Relaxed surfaces of NiS (P63/mmc)

Miller indices refer to the conventional cell with roughly a = 3.5 Å, c = 5.4 Å. A slab's termination, or an adsorbate's site, needn't be the most stable one. Unless it was free, the lattice is the bulk crystal's, which may come from another functional.

A (0001) slab (8 Ni and 8 S atoms), relaxed in RPBE with the first 9 atoms held:
16
Lattice="3.4937 0 0 0 6.0513 0 0 0 24.5946" pbc="T T F"
S 1.747 3.079 6.4
S 0 6.034 6.572
Ni 1.747 1.134 7.324
Ni 0 3.923 7.39
Ni 0 6.039 8.716
S 1.747 1.009 9.72
S 0 4.034 9.72
Ni 0 0 11.047
Ni 1.747 3.026 11.047
S 0 2.08 12.382
S 1.747 5.191 12.429
Ni 1.747 3.187 13.374
Ni 1.747 5.279 14.738
Ni 0 2.002 14.754
S 1.747 3.156 15.517
S 0 0.076 15.723
